Relaxed structures from a DFT study of Cu substituting for Al at the Σ3 (111)[1-10] symmetric tilt grain boundary in CsCl-type RuAl

They can include metastable forms and reference structures, such as a clean host or a free molecule. Learned potentials proposed many of the starting structures, and made any amorphous part.

A periodic cell (63 Al, 1 Cu and 64 Ru atoms), relaxed in r2SCAN:
128
Lattice="11.9321 0 0 0 11.9321 0 0 0 11.9321" pbc="T T T"
Ru 0.012 0.014 0.013
Ru 2.968 0.015 0.013
Ru 0.012 2.968 0.013
Ru 2.969 2.969 0.013
Ru 5.965 5.965 0.003
Ru 8.949 5.965 0.003
Ru 8.949 8.95 0.003
Ru 5.965 8.95 0.003
Cu 1.491 1.491 1.492
Al 4.483 1.491 1.491
Al 7.457 1.491 1.492
Al 10.43 1.491 1.493
Al 1.491 4.483 1.492
Al 4.47 4.471 1.492
Al 7.457 4.47 1.492
Al 10.444 4.471 1.493
Al 1.491 7.457 1.492
Al 4.47 7.458 1.492
Al 7.457 7.457 1.492
Al 10.444 7.457 1.492
Al 1.491 10.432 1.492
Al 4.47 10.444 1.492
Al 7.457 10.445 1.492
Al 10.444 10.444 1.492
Ru 0.013 0.014 2.971
Ru 2.969 0.015 2.971
Ru 0.013 2.968 2.971
Ru 2.969 2.968 2.971
Ru 5.964 2.986 2.986
Ru 8.949 2.986 2.987
Ru 2.986 5.965 2.987
Ru 5.964 5.965 2.982
Ru 8.949 5.965 2.982
Ru 11.928 5.965 2.987
Ru 2.985 8.95 2.987
Ru 5.964 8.95 2.982
Ru 8.949 8.95 2.982
Ru 11.928 8.95 2.987
Ru 5.963 11.929 2.987
Ru 8.95 11.928 2.987
Al 1.49 1.492 4.484
Al 4.471 1.492 4.472
Al 7.456 1.491 4.471
Al 10.443 1.492 4.471
Al 1.49 4.471 4.47
Al 4.474 4.475 4.475
Al 7.456 4.476 4.476
Al 10.44 4.475 4.475
Al 1.49 7.457 4.471
Al 4.476 7.458 4.476
Al 7.457 7.457 4.472
Al 10.438 7.457 4.476
Al 1.491 10.443 4.47
Al 4.474 10.44 4.475
Al 7.456 10.439 4.477
Al 10.439 10.439 4.475
Ru 5.964 0.002 5.966
Ru 8.949 0.002 5.965
Ru 2.986 2.987 5.965
Ru 5.964 2.981 5.966
Ru 8.949 2.981 5.966
Ru 11.928 2.986 5.965
Ru 0.001 5.965 5.966
Ru 2.98 5.965 5.966
Ru 5.966 5.966 5.967
Ru 8.948 5.966 5.967
Ru 5.966 8.948 5.967
Ru 8.948 8.948 5.967
Ru 0.001 8.95 5.966
Ru 2.98 8.95 5.966
Ru 2.986 11.928 5.965
Ru 11.928 11.928 5.965
Al 1.491 1.491 7.458
Al 4.469 1.491 7.459
Al 7.457 1.491 7.458
Al 10.444 1.491 7.458
Al 1.49 4.47 7.458
Al 4.476 4.476 7.459
Al 7.457 4.472 7.458
Al 10.438 4.476 7.458
Al 1.491 7.457 7.458
Al 4.471 7.457 7.458
Al 7.457 7.457 7.458
Al 10.443 7.458 7.458
Al 1.491 10.445 7.458
Al 4.475 10.439 7.459
Al 7.457 10.443 7.458
Al 10.438 10.439 7.458
Ru 5.966 5.967 8.949
Ru 8.948 5.966 8.949
Ru 5.966 8.948 8.949
Ru 8.948 8.948 8.949
Ru 5.965 0.002 8.951
Ru 8.95 0.002 8.95
Ru 2.985 2.986 8.952
Ru 5.964 2.981 8.951
Ru 8.95 2.981 8.95
Ru 11.928 2.987 8.951
Ru 0.001 5.965 8.951
Ru 2.98 5.965 8.951
Ru 2.98 8.95 8.951
Ru 0.001 8.95 8.951
Ru 2.985 11.929 8.951
Ru 11.928 11.928 8.951
Al 1.491 1.491 10.432
Al 4.471 1.491 10.445
Al 7.457 1.491 10.446
Al 10.443 1.491 10.445
Al 1.491 4.471 10.446
Al 4.474 4.476 10.442
Al 7.457 4.476 10.44
Al 10.439 4.475 10.442
Al 1.491 7.458 10.446
Al 4.476 7.457 10.44
Al 7.457 7.457 10.444
Al 10.438 7.457 10.44
Al 1.491 10.444 10.446
Al 4.474 10.44 10.442
Al 7.457 10.439 10.44
Al 10.439 10.44 10.442
Ru 5.964 2.987 11.929
Ru 8.95 2.986 11.93
Ru 2.986 5.965 11.93
Ru 11.928 5.965 11.93
Ru 2.986 8.95 11.93
Ru 11.928 8.95 11.929
Ru 5.964 11.928 11.929
Ru 8.95 11.929 11.93

A periodic cell (55 Al, 1 Cu and 56 Ru atoms), relaxed in r2SCAN with the first 20 atoms held:
112
Lattice="8.4373 0 0 4.2186 7.3069 0 0 0 24.9677" pbc="T T T"
Al 4.219 1.218 0
Al 8.437 1.218 0
Al 6.328 4.871 0
Al 10.547 4.871 0
Ru 2.109 0 1.16
Ru 6.328 0 1.16
Ru 4.219 3.653 1.16
Ru 8.437 3.653 1.16
Al 2.109 2.436 1.958
Al 6.328 2.436 1.958
Al 4.219 6.089 1.958
Al 8.437 6.089 1.958
Al 2.109 2.436 23.01
Al 6.328 2.436 23.01
Al 4.219 6.089 23.01
Al 8.437 6.089 23.01
Ru 2.109 0 23.808
Ru 6.328 0 23.808
Ru 4.219 3.653 23.808
Ru 8.437 3.653 23.808
Ru 4.219 1.217 2.618
Ru 8.437 1.217 2.618
Ru 6.328 4.871 2.618
Ru 10.547 4.871 2.618
Al 4.219 3.651 3.752
Al 8.438 3.652 3.755
Al 6.329 7.306 3.752
Al 10.546 7.306 3.752
Ru 2.11 2.434 4.493
Ru 6.328 2.434 4.493
Ru 4.219 6.088 4.495
Ru 8.438 6.088 4.493
Al 4.219 1.218 5.375
Al 8.438 1.217 5.367
Al 6.328 4.871 5.367
Al 10.547 4.871 5.367
Ru 2.11 0.001 6.244
Ru 6.328 0.001 6.244
Ru 4.219 3.653 6.244
Ru 8.438 3.654 6.248
Al 2.114 2.434 7.129
Al 6.324 2.434 7.129
Al 4.219 6.091 7.126
Al 8.438 6.096 7.129
Ru 4.219 1.22 8.012
Ru 8.438 1.226 8.002
Ru 6.333 4.871 8.001
Ru 10.542 4.871 8.001
Al 2.111 0.003 8.73
Al 6.327 0.003 8.729
Al 4.219 3.654 8.729
Al 8.437 3.656 8.748
Ru 2.127 2.428 9.882
Ru 6.311 2.427 9.883
Ru 4.219 6.091 9.868
Ru 8.438 6.11 9.88
Al 8.438 1.218 10.532
Al 6.329 4.872 10.531
Al 10.547 4.872 10.53
Cu 4.219 1.218 10.651
Ru 2.129 0.01 11.31
Ru 6.309 0.01 11.31
Ru 4.219 3.631 11.308
Ru 8.438 3.652 11.323
Al 2.116 2.432 12.482
Al 6.322 2.432 12.483
Al 4.219 6.09 12.455
Al 8.437 6.095 12.481
Ru 4.218 3.659 13.628
Ru 8.437 3.652 13.644
Ru 6.322 7.302 13.63
Ru 10.551 7.301 13.629
Al 4.218 1.217 14.424
Al 8.436 1.219 14.435
Al 6.329 4.868 14.435
Al 10.544 4.868 14.435
Ru 2.112 2.433 15.095
Ru 6.324 2.433 15.096
Ru 4.218 6.089 15.081
Ru 8.436 6.092 15.095
Al 2.11 0.001 16.227
Al 6.327 0.001 16.227
Al 4.218 3.654 16.226
Al 8.437 3.655 16.232
Ru 4.218 1.219 16.969
Ru 8.437 1.218 16.968
Ru 6.326 4.872 16.968
Ru 10.548 4.872 16.968
Al 2.108 2.436 17.841
Al 6.328 2.436 17.841
Al 4.218 6.09 17.839
Al 8.437 6.089 17.841
Ru 4.218 3.653 18.721
Ru 8.437 3.653 18.722
Ru 6.328 7.306 18.721
Ru 10.547 7.306 18.721
Al 4.218 1.216 19.602
Al 8.437 1.216 19.602
Al 6.328 4.87 19.602
Al 10.546 4.87 19.602
Ru 2.109 2.434 20.475
Ru 6.328 2.434 20.475
Ru 4.218 6.087 20.475
Ru 8.437 6.087 20.475
Al 4.218 3.651 21.213
Al 8.437 3.651 21.215
Al 6.328 7.305 21.214
Al 10.546 7.305 21.214
Ru 4.218 1.217 22.353
Ru 8.437 1.216 22.352
Ru 6.328 4.87 22.352
Ru 10.547 4.87 22.352

A periodic cell (55 Al, 1 Cu and 56 Ru atoms), relaxed in r2SCAN with the first 20 atoms held:
112
Lattice="8.4373 0 0 4.2186 7.3069 0 0 0 24.9677" pbc="T T T"
Al 4.219 1.218 0
Al 8.437 1.218 0
Al 6.328 4.871 0
Al 10.547 4.871 0
Ru 2.109 0 1.16
Ru 6.328 0 1.16
Ru 4.219 3.653 1.16
Ru 8.437 3.653 1.16
Al 2.109 2.436 1.958
Al 6.328 2.436 1.958
Al 4.219 6.089 1.958
Al 8.437 6.089 1.958
Al 2.109 2.436 23.01
Al 6.328 2.436 23.01
Al 4.219 6.089 23.01
Al 8.437 6.089 23.01
Ru 2.109 0 23.808
Ru 6.328 0 23.808
Ru 4.219 3.653 23.808
Ru 8.437 3.653 23.808
Ru 4.219 1.217 2.617
Ru 8.437 1.217 2.617
Ru 6.328 4.87 2.617
Ru 10.547 4.87 2.617
Al 4.219 3.651 3.752
Al 8.438 3.651 3.752
Al 6.328 7.305 3.752
Al 10.547 7.305 3.751
Ru 2.11 2.434 4.492
Ru 6.328 2.434 4.492
Ru 4.218 6.087 4.492
Ru 8.438 6.087 4.492
Al 4.219 1.217 5.363
Al 8.438 1.217 5.363
Al 6.328 4.87 5.362
Al 10.547 4.87 5.363
Ru 6.328 0 6.242
Ru 4.22 3.654 6.242
Ru 8.437 3.654 6.242
Ru 6.328 7.305 6.242
Al 2.11 2.436 7.125
Al 6.328 2.437 7.126
Al 4.219 6.09 7.126
Al 8.438 6.09 7.125
Ru 4.221 1.218 7.99
Ru 8.435 1.218 7.991
Ru 6.329 4.872 7.998
Ru 10.547 4.875 7.991
Al 2.11 0 8.735
Al 6.328 0.002 8.737
Al 4.221 3.656 8.735
Al 8.436 3.656 8.735
Ru 2.11 2.435 9.849
Ru 6.329 2.444 9.871
Ru 4.226 6.086 9.871
Ru 8.431 6.086 9.87
Al 4.22 1.218 10.531
Al 8.438 1.218 10.531
Al 10.547 4.87 10.53
Al 6.329 4.871 10.561
Ru 2.11 0.027 11.326
Ru 4.195 3.638 11.326
Ru 8.463 3.638 11.326
Ru 10.548 7.305 11.331
Cu 2.109 2.435 12.484
Al 6.328 2.467 12.484
Al 4.246 6.074 12.484
Al 8.41 6.074 12.484
Ru 2.109 0.027 13.642
Ru 4.193 3.638 13.641
Ru 8.461 3.638 13.641
Ru 10.545 7.305 13.637
Al 4.218 1.218 14.437
Al 8.436 1.218 14.437
Al 6.327 4.871 14.407
Al 10.546 4.87 14.438
Ru 2.108 2.435 15.119
Ru 6.327 2.444 15.097
Ru 4.225 6.086 15.097
Ru 8.43 6.086 15.097
Al 2.109 0 16.233
Al 6.327 0.002 16.231
Al 4.22 3.656 16.233
Al 8.435 3.656 16.233
Ru 4.221 1.218 16.977
Ru 8.434 1.218 16.977
Ru 6.327 4.872 16.97
Ru 10.546 4.876 16.977
Al 2.109 2.436 17.843
Al 6.327 2.437 17.842
Al 4.218 6.09 17.842
Al 8.437 6.09 17.842
Ru 6.328 0 18.726
Ru 4.219 3.654 18.726
Ru 8.436 3.654 18.726
Ru 6.328 7.305 18.726
Al 4.218 1.217 19.605
Al 8.437 1.217 19.605
Al 6.327 4.87 19.606
Al 10.546 4.87 19.605
Ru 2.109 2.434 20.476
Ru 6.328 2.434 20.476
Ru 4.218 6.087 20.476
Ru 8.437 6.087 20.476
Al 4.218 3.651 21.216
Al 8.437 3.651 21.216
Al 6.328 7.305 21.216
Al 10.546 7.305 21.217
Ru 4.218 1.217 22.351
Ru 8.437 1.217 22.351
Ru 6.328 4.87 22.351
Ru 10.546 4.87 22.351

A slab (55 Al, 1 Cu and 56 Ru atoms, net moment 7.8 μB), relaxed in r2SCAN with the first 20 atoms held:
112
Lattice="8.4373 0 0 4.2186 7.3069 0 0 0 36.33" pbc="T T F"
Al 2.105 2.441 15.773
Al 6.323 2.441 15.773
Al 4.214 6.095 15.773
Al 8.433 6.095 15.773
Ru 2.105 0.006 16.574
Ru 6.323 0.006 16.574
Ru 4.214 3.659 16.574
Ru 8.433 3.659 16.574
Al 4.214 1.224 17.731
Al 8.433 1.224 17.731
Al 6.323 4.877 17.731
Al 10.542 4.877 17.731
Ru 2.105 0.006 18.892
Ru 6.323 0.006 18.892
Ru 4.214 3.659 18.892
Ru 8.433 3.659 18.892
Al 2.105 2.441 19.678
Al 6.323 2.441 19.678
Al 4.214 6.095 19.678
Al 8.433 6.095 19.678
Cu 2.101 2.437 5.585
Ru 2.186 0.011 6.465
Ru 8.395 3.58 6.463
Ru 4.16 3.727 6.463
Ru 6.32 0.005 6.558
Al 8.531 1.191 7.208
Al 4.187 1.326 7.206
Al 10.46 4.805 7.207
Al 6.319 4.874 7.193
Ru 6.374 2.405 7.877
Ru 4.153 6.065 7.876
Ru 8.431 6.16 7.876
Ru 2.102 2.442 8.08
Al 6.321 0.006 9.014
Al 4.23 3.643 8.957
Al 8.434 3.686 8.957
Al 6.296 7.305 8.958
Ru 6.32 4.878 9.737
Ru 4.208 1.22 9.77
Ru 8.427 1.23 9.77
Ru 10.544 4.877 9.77
Al 6.318 2.444 10.605
Al 4.214 6.096 10.605
Al 8.429 6.093 10.605
Al 2.102 2.442 10.668
Ru 6.321 0.005 11.493
Ru 4.22 3.664 11.478
Ru 8.422 3.664 11.478
Ru 6.32 7.304 11.478
Al 4.209 1.226 12.385
Al 8.434 1.226 12.386
Al 6.321 4.878 12.377
Al 10.539 4.874 12.385
Ru 2.103 2.442 13.249
Ru 6.323 2.441 13.239
Ru 4.211 6.095 13.239
Ru 8.431 6.097 13.239
Al 2.103 0.003 13.977
Al 6.322 0.006 13.986
Al 4.216 3.661 13.977
Al 8.429 3.662 13.977
Ru 4.213 1.224 15.11
Ru 8.433 1.225 15.11
Ru 6.323 4.878 15.11
Ru 10.542 4.877 15.11
Ru 6.324 4.878 20.349
Ru 4.212 1.226 20.358
Ru 8.435 1.226 20.358
Ru 10.542 4.875 20.358
Al 2.105 0.009 21.485
Al 6.323 0.006 21.479
Al 4.211 3.658 21.485
Al 8.436 3.658 21.485
Ru 2.105 2.442 22.23
Ru 6.323 2.443 22.211
Ru 4.214 6.096 22.211
Ru 8.433 6.096 22.211
Al 4.215 1.224 23.078
Al 8.431 1.224 23.078
Al 6.323 4.878 23.051
Al 10.542 4.879 23.078
Ru 2.105 0.011 23.986
Ru 6.323 0.007 23.976
Ru 4.211 3.658 23.986
Ru 8.436 3.658 23.986
Al 6.323 2.432 24.8
Al 4.205 6.102 24.799
Al 8.442 6.102 24.799
Al 2.105 2.443 24.885
Ru 6.323 4.878 25.647
Ru 4.21 1.227 25.69
Ru 8.437 1.227 25.69
Ru 10.542 4.874 25.69
Al 2.105 0.025 26.565
Al 6.323 0.008 26.558
Al 4.199 3.652 26.565
Al 8.448 3.652 26.565
Ru 6.323 2.454 27.362
Ru 4.224 6.09 27.361
Ru 8.423 6.09 27.361
Ru 2.105 2.442 27.569
Al 4.226 1.219 28.242
Al 8.421 1.219 28.242
Al 6.323 4.879 28.202
Al 10.542 4.891 28.243
Ru 4.256 3.684 29.123
Ru 8.39 3.684 29.123
Ru 6.323 7.267 29.122
Ru 6.323 0.007 29.158
Al 6.323 2.424 29.82
Al 4.199 6.104 29.819
Al 8.447 6.104 29.819

A slab (55 Al, 1 Cu and 56 Ru atoms, net moment 9 μB), relaxed in r2SCAN with the first 20 atoms held:
112
Lattice="8.4373 0 0 4.2186 7.3069 0 0 0 36.33" pbc="T T F"
Al 2.105 2.441 15.773
Al 6.323 2.441 15.773
Al 4.214 6.095 15.773
Al 8.433 6.095 15.773
Ru 2.105 0.006 16.574
Ru 6.323 0.006 16.574
Ru 4.214 3.659 16.574
Ru 8.433 3.659 16.574
Al 4.214 1.224 17.731
Al 8.433 1.224 17.731
Al 6.323 4.877 17.731
Al 10.542 4.877 17.731
Ru 2.105 0.006 18.892
Ru 6.323 0.006 18.892
Ru 4.214 3.659 18.892
Ru 8.433 3.659 18.892
Al 2.105 2.441 19.678
Al 6.323 2.441 19.678
Al 4.214 6.095 19.678
Al 8.433 6.095 19.678
Ru 4.049 3.62 6.49
Ru 8.267 3.622 6.491
Ru 6.49 7.274 6.49
Ru 10.709 7.275 6.491
Al 4.371 1.216 7.216
Al 8.59 1.216 7.216
Al 6.167 4.869 7.216
Al 10.387 4.87 7.216
Ru 2.21 2.453 7.918
Ru 6.429 2.453 7.918
Ru 4.11 6.107 7.918
Ru 8.328 6.106 7.918
Al 2.06 0.011 8.976
Al 6.278 0.011 8.977
Al 4.26 3.664 8.976
Al 8.479 3.664 8.977
Ru 4.206 1.226 9.762
Ru 8.425 1.226 9.762
Ru 6.332 4.88 9.762
Ru 10.55 4.88 9.762
Al 2.102 2.443 10.619
Al 6.321 2.443 10.618
Al 4.217 6.097 10.619
Al 8.436 6.097 10.618
Ru 2.104 0.005 11.483
Ru 6.323 0.005 11.483
Ru 4.215 3.659 11.483
Ru 8.434 3.659 11.483
Al 4.215 1.224 12.383
Al 8.434 1.224 12.383
Al 6.323 4.878 12.383
Al 10.541 4.877 12.383
Ru 2.107 2.442 13.242
Ru 6.326 2.442 13.241
Ru 4.212 6.095 13.242
Ru 8.431 6.095 13.242
Al 2.103 0.006 13.98
Al 6.322 0.006 13.98
Al 4.216 3.66 13.98
Al 8.434 3.66 13.98
Ru 4.213 1.224 15.11
Ru 8.432 1.224 15.11
Ru 6.324 4.877 15.11
Ru 10.543 4.877 15.11
Ru 4.215 1.224 20.356
Ru 8.432 1.224 20.356
Ru 6.324 4.878 20.354
Ru 10.542 4.878 20.356
Al 2.105 0.006 21.482
Al 6.324 0.006 21.487
Al 4.213 3.659 21.482
Al 8.434 3.659 21.482
Ru 2.105 2.442 22.216
Ru 6.324 2.442 22.215
Ru 4.214 6.096 22.215
Ru 8.433 6.096 22.215
Al 4.215 1.224 23.079
Al 8.433 1.224 23.079
Al 6.324 4.878 23.072
Al 10.542 4.878 23.079
Ru 2.105 0.006 23.978
Ru 6.324 0.006 23.991
Ru 4.215 3.66 23.978
Ru 8.432 3.66 23.978
Al 2.105 2.442 24.821
Al 6.324 2.44 24.809
Al 4.213 6.097 24.809
Al 8.435 6.097 24.809
Ru 4.208 1.227 25.693
Ru 8.439 1.227 25.693
Ru 6.324 4.877 25.687
Ru 10.542 4.871 25.693
Al 2.105 0.006 26.557
Al 6.324 0.007 26.584
Al 4.213 3.659 26.556
Al 8.434 3.659 26.556
Ru 2.105 2.441 27.444
Ru 6.324 2.452 27.385
Ru 4.222 6.09 27.385
Ru 8.426 6.089 27.385
Al 4.232 1.213 28.247
Al 8.416 1.213 28.247
Al 10.542 4.898 28.249
Al 6.324 4.879 28.278
Ru 2.105 0.033 29.133
Ru 4.192 3.645 29.131
Ru 8.455 3.645 29.131
Ru 6.324 0.008 29.213
Al 6.324 2.499 29.83
Al 4.263 6.064 29.828
Al 8.384 6.064 29.828
Cu 2.105 2.443 29.94

A slab (55 Al, 1 Cu and 56 Ru atoms, net moment 10.5 μB), relaxed in r2SCAN with the first 20 atoms held:
112
Lattice="8.4373 0 0 4.2186 7.3069 0 0 0 36.33" pbc="T T F"
Al 2.105 2.441 15.773
Al 6.323 2.441 15.773
Al 4.214 6.095 15.773
Al 8.433 6.095 15.773
Ru 2.105 0.006 16.574
Ru 6.323 0.006 16.574
Ru 4.214 3.659 16.574
Ru 8.433 3.659 16.574
Al 4.214 1.224 17.731
Al 8.433 1.224 17.731
Al 6.323 4.877 17.731
Al 10.542 4.877 17.731
Ru 2.105 0.006 18.892
Ru 6.323 0.006 18.892
Ru 4.214 3.659 18.892
Ru 8.433 3.659 18.892
Al 2.105 2.441 19.678
Al 6.323 2.441 19.678
Al 4.214 6.095 19.678
Al 8.433 6.095 19.678
Ru 2.169 0.044 6.523
Ru 6.256 0.043 6.524
Ru 4.21 3.584 6.525
Ru 8.428 3.658 6.545
Cu 4.213 1.224 7.228
Al 8.432 1.171 7.22
Al 6.276 4.903 7.22
Al 10.582 4.902 7.22
Ru 2.099 2.444 7.872
Ru 6.326 2.444 7.871
Ru 4.21 6.094 7.937
Ru 8.429 6.092 7.872
Al 2.093 0.002 8.987
Al 6.329 0.003 8.987
Al 4.212 3.67 8.988
Al 8.431 3.662 8.995
Ru 4.212 1.225 9.758
Ru 8.431 1.232 9.764
Ru 6.327 4.875 9.764
Ru 10.534 4.875 9.764
Al 2.105 2.441 10.612
Al 6.319 2.441 10.612
Al 4.212 6.096 10.614
Al 8.431 6.098 10.612
Ru 2.106 0.008 11.484
Ru 6.319 0.008 11.484
Ru 4.212 3.656 11.484
Ru 8.431 3.659 11.487
Al 4.213 1.225 12.379
Al 8.431 1.223 12.383
Al 6.321 4.878 12.384
Al 10.542 4.878 12.384
Ru 2.103 2.442 13.242
Ru 6.322 2.442 13.242
Ru 4.213 6.096 13.239
Ru 8.431 6.096 13.242
Al 2.104 0.006 13.98
Al 6.322 0.006 13.98
Al 4.213 3.659 13.98
Al 8.432 3.66 13.982
Ru 4.213 1.224 15.112
Ru 8.432 1.224 15.111
Ru 6.323 4.878 15.111
Ru 10.542 4.878 15.111
Ru 4.214 1.224 20.355
Ru 8.433 1.224 20.354
Ru 6.324 4.877 20.354
Ru 10.542 4.877 20.354
Al 2.105 0.005 21.483
Al 6.323 0.005 21.483
Al 4.214 3.658 21.483
Al 8.433 3.658 21.483
Ru 2.105 2.441 22.214
Ru 6.323 2.441 22.214
Ru 4.214 6.094 22.214
Ru 8.433 6.094 22.214
Al 4.214 1.223 23.08
Al 8.433 1.223 23.08
Al 6.323 4.877 23.08
Al 10.542 4.877 23.08
Ru 2.105 0.005 23.98
Ru 6.323 0.005 23.98
Ru 4.214 3.659 23.98
Ru 8.433 3.659 23.98
Al 2.105 2.441 24.809
Al 6.323 2.441 24.809
Al 4.214 6.094 24.809
Al 8.433 6.094 24.809
Ru 4.214 1.222 25.696
Ru 8.432 1.222 25.696
Ru 6.323 4.875 25.696
Ru 10.542 4.875 25.696
Al 2.105 0.004 26.571
Al 6.323 0.004 26.571
Al 4.214 3.657 26.571
Al 8.432 3.657 26.571
Ru 2.104 2.439 27.387
Ru 6.323 2.439 27.387
Ru 4.214 6.093 27.387
Ru 8.432 6.093 27.387
Al 4.214 1.222 28.25
Al 8.432 1.222 28.25
Al 6.323 4.875 28.25
Al 10.542 4.875 28.25
Ru 2.105 0.004 29.177
Ru 6.323 0.004 29.177
Ru 4.214 3.657 29.177
Ru 8.432 3.657 29.177
Al 2.104 2.438 29.837
Al 6.323 2.438 29.837
Al 4.214 6.091 29.837
Al 8.432 6.091 29.837

A slab (56 Al and 56 Ru atoms, net moment 5.5 μB), relaxed in r2SCAN with the first 20 atoms held:
112
Lattice="8.4373 0 0 4.2186 7.3069 0 0 0 36.33" pbc="T T F"
Al 2.105 2.441 15.773
Al 6.323 2.441 15.773
Al 4.214 6.095 15.773
Al 8.433 6.095 15.773
Ru 2.105 0.006 16.574
Ru 6.323 0.006 16.574
Ru 4.214 3.659 16.574
Ru 8.433 3.659 16.574
Al 4.214 1.224 17.731
Al 8.433 1.224 17.731
Al 6.323 4.877 17.731
Al 10.542 4.877 17.731
Ru 2.105 0.006 18.892
Ru 6.323 0.006 18.892
Ru 4.214 3.659 18.892
Ru 8.433 3.659 18.892
Al 2.105 2.441 19.678
Al 6.323 2.441 19.678
Al 4.214 6.095 19.678
Al 8.433 6.095 19.678
Al 2.106 2.439 5.686
Ru 2.104 0.015 6.413
Ru 4.203 3.654 6.407
Ru 8.447 3.657 6.407
Ru 6.324 0.006 6.562
Al 4.134 1.271 7.232
Al 8.514 1.274 7.232
Al 10.545 4.785 7.234
Al 6.324 4.873 7.209
Ru 6.323 2.376 7.89
Ru 4.161 6.13 7.888
Ru 8.489 6.128 7.888
Ru 2.106 2.442 8.158
Al 4.228 3.668 8.921
Al 8.421 3.668 8.921
Al 6.324 7.3 8.925
Al 6.324 0.006 9.022
Ru 6.324 4.878 9.735
Ru 4.218 1.224 9.786
Ru 8.43 1.224 9.786
Ru 10.543 4.881 9.786
Al 6.324 2.45 10.601
Al 4.222 6.092 10.6
Al 8.427 6.092 10.6
Al 2.105 2.442 10.689
Ru 6.324 0.006 11.501
Ru 4.222 3.664 11.471
Ru 8.426 3.664 11.471
Ru 6.324 7.304 11.472
Al 4.209 1.228 12.393
Al 8.438 1.228 12.393
Al 6.324 4.878 12.373
Al 10.542 4.871 12.394
Ru 6.324 2.441 13.237
Ru 4.213 6.096 13.237
Ru 8.434 6.096 13.237
Ru 2.105 2.442 13.255
Al 2.105 0.002 13.975
Al 6.324 0.006 13.991
Al 4.219 3.662 13.975
Al 8.428 3.662 13.975
Ru 4.213 1.225 15.108
Ru 8.433 1.225 15.109
Ru 6.324 4.878 15.106
Ru 10.542 4.877 15.109
Ru 6.324 4.878 20.349
Ru 4.212 1.226 20.358
Ru 8.435 1.226 20.358
Ru 10.542 4.875 20.358
Al 2.105 0.009 21.485
Al 6.323 0.006 21.479
Al 4.211 3.658 21.485
Al 8.436 3.658 21.485
Ru 2.105 2.442 22.23
Ru 6.323 2.442 22.211
Ru 4.214 6.095 22.211
Ru 8.433 6.095 22.211
Al 4.215 1.223 23.078
Al 8.431 1.223 23.078
Al 6.323 4.878 23.051
Al 10.542 4.878 23.078
Ru 2.105 0.01 23.986
Ru 6.323 0.006 23.975
Ru 4.211 3.658 23.986
Ru 8.436 3.658 23.986
Al 6.323 2.431 24.8
Al 4.205 6.101 24.799
Al 8.442 6.101 24.799
Al 2.105 2.442 24.885
Ru 6.323 4.877 25.647
Ru 4.21 1.226 25.69
Ru 8.437 1.226 25.69
Ru 10.542 4.873 25.69
Al 2.105 0.023 26.564
Al 6.323 0.006 26.558
Al 4.199 3.65 26.565
Al 8.448 3.65 26.565
Ru 6.323 2.453 27.362
Ru 4.224 6.089 27.361
Ru 8.423 6.089 27.361
Ru 2.105 2.441 27.569
Al 4.226 1.218 28.242
Al 8.421 1.218 28.242
Al 6.323 4.878 28.201
Al 10.542 4.889 28.243
Ru 4.256 3.683 29.123
Ru 8.39 3.683 29.123
Ru 6.323 7.266 29.121
Ru 6.323 0.006 29.158
Al 6.323 2.422 29.82
Al 4.199 6.103 29.819
Al 8.447 6.103 29.819
